Relaxed structures from a DFT study of Ti(OiPr)4 adsorbed on bare monoclinic HfO2(-111)

They can include metastable forms and reference structures, such as a clean host or a free molecule. Learned potentials proposed many of the starting structures, and made any amorphous part.

A slab (C12H28Hf48O100Ti), relaxed in r2SCAN+rVV10 with the first 48 atoms held:
189
Lattice="14.5298 0 0 -5.9445 12.018 0 0 0 33" pbc="T T F"
O -1.796 4.735 5
O 5.469 4.735 5
O -4.769 10.744 5
O 2.496 10.744 5
O 6.371 1.006 5.448
O 13.636 1.006 5.448
O 3.399 7.015 5.448
O 10.664 7.015 5.448
O 1.062 4.22 5.553
O 8.327 4.22 5.553
O -1.91 10.229 5.553
O 5.355 10.229 5.553
O 4.386 2.418 5.949
O 11.651 2.418 5.949
Hf -0.927 3.218 5.904
Hf 6.338 3.218 5.904
O 1.414 8.427 5.949
O 8.679 8.427 5.949
Hf -3.899 9.227 5.904
Hf 3.366 9.227 5.904
O 2.533 0.818 6.135
O 9.798 0.818 6.135
O -0.439 6.827 6.135
O 6.826 6.827 6.135
Hf 4.563 0.286 6.16
Hf 11.828 0.286 6.16
Hf 1.591 6.295 6.16
Hf 8.855 6.295 6.16
Hf 2.466 2.927 6.445
Hf 9.731 2.927 6.445
Hf -2.313 5.989 6.425
Hf 4.952 5.989 6.425
Hf -0.506 8.936 6.445
Hf 6.759 8.936 6.445
Hf -5.285 11.998 6.425
Hf 1.98 11.998 6.425
O 3.114 4.87 6.943
O 10.379 4.87 6.943
O 0.142 10.879 6.943
O 7.407 10.879 6.943
O 0.626 2.193 7.154
O 7.891 2.193 7.154
O -2.346 8.202 7.154
O 4.918 8.202 7.154
O -1.346 4.339 7.492
O 5.919 4.339 7.492
O -4.319 10.348 7.492
O 2.946 10.348 7.492
O 4.682 0.599 8.12
O 11.945 0.596 8.13
O 1.711 6.624 8.139
O 8.983 6.613 8.128
O 2.83 2.808 8.494
O 10.105 2.794 8.496
O -0.129 8.803 8.505
O 7.136 8.82 8.499
O 0.325 0.112 8.728
O 7.597 0.106 8.736
O -2.635 6.124 8.73
O 4.623 6.126 8.738
Hf 2.775 4.999 9.046
Hf 10.047 4.976 9.029
Hf -0.176 10.973 9.038
Hf 7.071 10.983 9.029
O 0.876 4.242 9.205
O 8.152 4.244 9.192
O -2.085 10.252 9.219
O 5.169 10.255 9.22
Hf 0.883 2.073 9.266
Hf 8.148 2.068 9.27
Hf -2.079 8.082 9.271
Hf 5.182 8.09 9.295
Hf -1.08 4.741 9.495
Hf 6.185 4.739 9.487
Hf 3.193 10.722 9.522
Hf -4.05 10.751 9.49
O -1.085 2.57 9.565
O 6.194 2.573 9.561
O -4.049 8.585 9.559
O 3.221 8.574 9.588
Hf 4.284 1.845 9.713
Hf 11.55 1.838 9.732
Hf 8.589 7.853 9.731
Hf 1.327 7.84 9.794
O 2.449 0.695 10.037
O 6.753 6.702 10.031
O 9.713 0.668 10.063
O -0.517 6.706 10.075
O 4.237 4.006 10.261
O 11.484 4.016 10.268
O 1.255 10.012 10.293
O 8.523 10.025 10.277
O 5.354 0.242 10.597
O 12.633 0.207 10.638
O 9.662 6.214 10.641
O 2.367 6.203 10.66
O 1.114 2.443 11.284
O 8.426 2.468 11.277
O -1.896 8.421 11.29
O 5.441 8.488 11.304
O -0.848 4.606 11.604
O 6.468 4.598 11.602
O -3.79 10.634 11.62
O 3.455 10.609 11.71
O 3.945 1.948 11.817
O 11.222 1.959 11.812
O 8.263 7.953 11.817
O 1.012 7.947 11.914
Hf 9.385 0.812 12.329
Hf 4.615 3.889 12.307
Hf 11.855 3.891 12.318
Hf 6.413 6.823 12.3
Hf 8.908 9.892 12.322
Hf 2.117 0.832 12.356
Hf -0.865 6.829 12.354
Hf 1.588 9.925 12.439
O 7.47 0.019 12.617
Hf 5.451 0.537 12.561
Hf 12.77 0.559 12.593
O 4.545 5.974 12.561
Hf 9.767 6.525 12.611
O -0.383 10.425 12.579
O -5.686 12.005 12.65
O -2.729 5.991 12.695
Hf 2.498 6.447 12.714
O 2.661 4.359 12.774
O 9.941 4.392 12.813
Hf -2.262 9.609 12.839
Hf 0.697 3.583 12.853
Hf 7.995 3.587 12.858
Hf 5.101 9.649 12.944
O 7.01 10.423 12.871
O -1.268 2.599 13.237
O 6.007 2.597 13.215
O -4.245 8.609 13.241
O 0.634 5.733 13.329
O 7.967 5.796 13.318
O 3.098 8.544 13.259
O 5.043 11.88 13.3
O -2.28 11.833 13.357
O 1.596 2.089 13.789
O 8.87 2.065 13.775
O 5.987 8.045 13.76
O -1.35 8.127 13.778
O 1.482 9.832 14.662
H -0.048 11.158 14.706
H 3.752 3.987 14.895
O 2.941 6.735 14.926
H 5.073 5.203 15.101
O 4.433 9.773 15.121
Ti 2.931 8.665 15.216
H 7.909 0.401 15.311
H 6.352 10.425 15.285
C 0.634 10.715 15.44
H 1.444 4.56 15.628
C 4.205 4.726 15.562
H -0.688 9.081 15.879
H 10.722 0.205 15.971
C 3.184 5.777 15.976
C 5.526 10.206 15.971
C 1.464 11.812 16.068
H 6.185 8.194 16.284
H 4.546 4.187 16.448
C 1.875 5.162 16.43
C -0.237 9.929 16.398
H 6.762 0.451 16.657
H 1.154 5.935 16.702
H 2.216 11.387 16.731
C 5.129 11.479 16.687
H 3.628 6.343 16.796
H -1.034 10.579 16.768
C 5.956 9.078 16.883
O 2.649 8.57 16.997
H 5.991 11.883 17.223
H 2.039 4.503 17.286
H 0.331 9.574 17.253
H 6.85 9.371 17.436
H 4.338 11.282 17.411
H 5.168 8.846 17.6
H 1.213 8.168 18.375
C 2.281 8.427 18.361
H 1.94 10.556 18.624
H 2.792 6.329 18.655
H 4.123 7.459 18.968
C 3.046 7.307 19.055
C 2.484 9.742 19.098
H 3.544 9.998 19.129
H 2.79 7.312 20.116
H 2.128 9.645 20.125

A slab (C12H28Hf48O100Ti), relaxed in r2SCAN+rVV10 with the first 48 atoms held:
189
Lattice="14.5298 0 0 -5.9445 12.018 0 0 0 33" pbc="T T F"
O -1.796 4.735 5
O 5.469 4.735 5
O -4.769 10.744 5
O 2.496 10.744 5
O 6.371 1.006 5.448
O 13.636 1.006 5.448
O 3.399 7.015 5.448
O 10.664 7.015 5.448
O 1.062 4.22 5.553
O 8.327 4.22 5.553
O -1.91 10.229 5.553
O 5.355 10.229 5.553
O 4.386 2.418 5.949
O 11.651 2.418 5.949
Hf -0.927 3.218 5.904
Hf 6.338 3.218 5.904
O 1.414 8.427 5.949
O 8.679 8.427 5.949
Hf -3.899 9.227 5.904
Hf 3.366 9.227 5.904
O 2.533 0.818 6.135
O 9.798 0.818 6.135
O -0.439 6.827 6.135
O 6.826 6.827 6.135
Hf 4.563 0.286 6.16
Hf 11.828 0.286 6.16
Hf 1.591 6.295 6.16
Hf 8.855 6.295 6.16
Hf 2.466 2.927 6.445
Hf 9.731 2.927 6.445
Hf -2.313 5.989 6.425
Hf 4.952 5.989 6.425
Hf -0.506 8.936 6.445
Hf 6.759 8.936 6.445
Hf -5.285 11.998 6.425
Hf 1.98 11.998 6.425
O 3.114 4.87 6.943
O 10.379 4.87 6.943
O 0.142 10.879 6.943
O 7.407 10.879 6.943
O 0.626 2.193 7.154
O 7.891 2.193 7.154
O -2.346 8.202 7.154
O 4.918 8.202 7.154
O -1.346 4.339 7.492
O 5.919 4.339 7.492
O -4.319 10.348 7.492
O 2.946 10.348 7.492
O 4.684 0.599 8.123
O 11.943 0.594 8.129
O 1.712 6.625 8.141
O 8.983 6.613 8.127
O 2.833 2.808 8.494
O 10.102 2.794 8.495
O -0.125 8.803 8.506
O 7.134 8.82 8.499
O 0.326 0.112 8.727
O 7.595 0.104 8.739
O -2.632 6.125 8.73
O 4.623 6.125 8.739
Hf 2.774 5 9.046
Hf 10.046 4.976 9.028
Hf -0.175 10.971 9.04
Hf 7.071 10.983 9.027
O 0.877 4.243 9.201
O 8.151 4.243 9.195
O -2.085 10.254 9.213
O 5.169 10.254 9.231
Hf 0.884 2.074 9.265
Hf 8.146 2.068 9.271
Hf -2.079 8.084 9.268
Hf 5.182 8.088 9.297
Hf -1.079 4.741 9.493
Hf 6.185 4.74 9.489
Hf 3.191 10.722 9.525
Hf -4.049 10.751 9.489
O -1.084 2.57 9.563
O 6.192 2.573 9.562
O -4.048 8.584 9.561
O 3.219 8.575 9.584
Hf 4.284 1.842 9.716
Hf 11.548 1.84 9.727
Hf 8.587 7.851 9.731
Hf 1.33 7.841 9.799
O 2.449 0.694 10.036
O 6.755 6.701 10.03
O 9.71 0.671 10.063
O -0.514 6.706 10.078
O 4.232 4.008 10.267
O 11.483 4.016 10.262
O 1.253 10.012 10.306
O 8.524 10.024 10.273
O 5.357 0.236 10.606
O 12.635 0.213 10.629
O 9.661 6.214 10.639
O 2.374 6.201 10.668
O 1.127 2.453 11.28
O 8.413 2.465 11.282
O -1.883 8.431 11.284
O 5.422 8.464 11.308
O -0.851 4.601 11.597
O 6.459 4.604 11.604
O -3.787 10.631 11.618
O 3.449 10.613 11.71
O 3.948 1.944 11.819
O 11.22 1.964 11.806
O 8.262 7.953 11.816
O 1.023 7.949 11.928
Hf 9.38 0.816 12.332
Hf 4.61 3.887 12.311
Hf 11.852 3.89 12.313
Hf -0.866 6.822 12.343
Hf 6.41 6.823 12.316
Hf 8.908 9.892 12.317
Hf 2.12 0.831 12.355
Hf 1.596 9.923 12.457
O 7.471 0.015 12.646
Hf 5.452 0.532 12.57
Hf 12.773 0.563 12.581
O 4.549 5.966 12.644
Hf 9.765 6.526 12.608
O -0.375 10.423 12.608
O -5.684 12.006 12.637
O -2.731 5.99 12.681
Hf 2.497 6.458 12.726
O 2.675 4.359 12.821
O 9.939 4.392 12.809
Hf -2.263 9.605 12.836
O 7.01 10.43 12.845
Hf 0.695 3.579 12.853
Hf 7.991 3.59 12.863
Hf 5.1 9.654 12.94
O -1.267 2.6 13.232
O 5.999 2.606 13.228
O -4.242 8.607 13.237
O 0.625 5.719 13.312
O 7.97 5.795 13.319
O 3.137 8.548 13.273
O 5.045 11.89 13.283
O -2.281 11.829 13.357
O 1.586 2.08 13.787
O 8.869 2.07 13.78
O -1.36 8.112 13.768
O 6.011 8.063 13.761
O 1.48 9.792 14.693
H -0.096 11.067 14.801
O 2.682 6.772 14.944
H 2.216 4.803 15.127
O 4.445 9.813 15.079
Ti 2.943 8.671 15.242
H 6.268 10.703 15.153
H 7.848 0.271 15.548
C 0.58 10.583 15.514
H 4.56 5.055 15.657
H -0.821 8.977 15.737
C 2.491 5.621 15.798
H 10.505 0.291 15.907
C 5.513 10.38 15.878
H 6.416 8.458 16.144
H 0.443 6.106 16.186
C 1.356 11.654 16.249
C 3.819 5.262 16.433
C -0.263 9.665 16.373
C 5.012 11.607 16.609
H 6.609 0.267 16.812
C 1.339 5.845 16.754
C 6.156 9.325 16.752
H 4.194 6.083 17.041
O 2.872 8.692 17.047
H 0.365 9.081 17.042
H -0.958 10.254 16.975
H 2.063 11.21 16.95
H 11.794 0.082 17.108
H 3.716 4.374 17.06
H 7.068 9.733 17.196
H 1.141 4.928 17.314
H 4.274 11.341 17.366
H 1.552 6.646 17.459
H 5.495 9.024 17.561
C 3.069 8.882 18.443
H 3.734 9.748 18.547
H 4.688 7.435 18.595
H 1.292 10.095 18.764
H 3.099 6.802 19.049
C 3.745 7.679 19.083
H 1.062 8.366 19.074
C 1.764 9.198 19.158
H 3.956 7.907 20.13
H 1.974 9.358 20.217

The free adsorbate (C12H28O4Ti), relaxed in r2SCAN+rVV10:
45
C12H28O4Ti
Ti -0.18 -0.118 -0.82
C -0.382 -1.396 3.064
C -0.79 -0.191 2.233
C -0.39 1.121 2.886
O -0.179 -0.285 0.965
H -0.662 -2.32 2.558
H 0.7 -1.397 3.212
H -0.867 -1.373 4.042
H -1.88 -0.204 2.088
H 0.692 1.152 3.029
H -0.68 1.965 2.257
H -0.873 1.232 3.859
C -0.692 -3.887 -0.571
C 0.485 -3.015 -0.975
C 1.364 -3.678 -2.021
O -0.004 -1.792 -1.497
H -1.308 -3.372 0.167
H -1.311 -4.103 -1.444
H -0.349 -4.831 -0.142
H 1.092 -2.802 -0.082
H 2.187 -3.018 -2.301
H 1.78 -4.613 -1.642
H 0.778 -3.894 -2.916
C 3.227 0.36 -0.106
C 2.472 1.429 -0.881
C 2.283 2.7 -0.069
O 1.213 0.935 -1.284
H 4.224 0.71 0.17
H 2.68 0.108 0.806
H 3.332 -0.543 -0.709
H 3.029 1.668 -1.797
H 1.722 2.476 0.842
H 1.73 3.442 -0.644
H 3.247 3.127 0.214
C -1.58 2.987 -1.57
C -2.492 1.773 -1.533
C -3.514 1.859 -0.411
O -1.741 0.587 -1.378
H -2.156 3.896 -1.752
H -0.83 2.883 -2.355
H -1.058 3.094 -0.615
H -3.02 1.692 -2.492
H -4.159 2.73 -0.539
H -4.135 0.963 -0.392
H -3.001 1.946 0.55
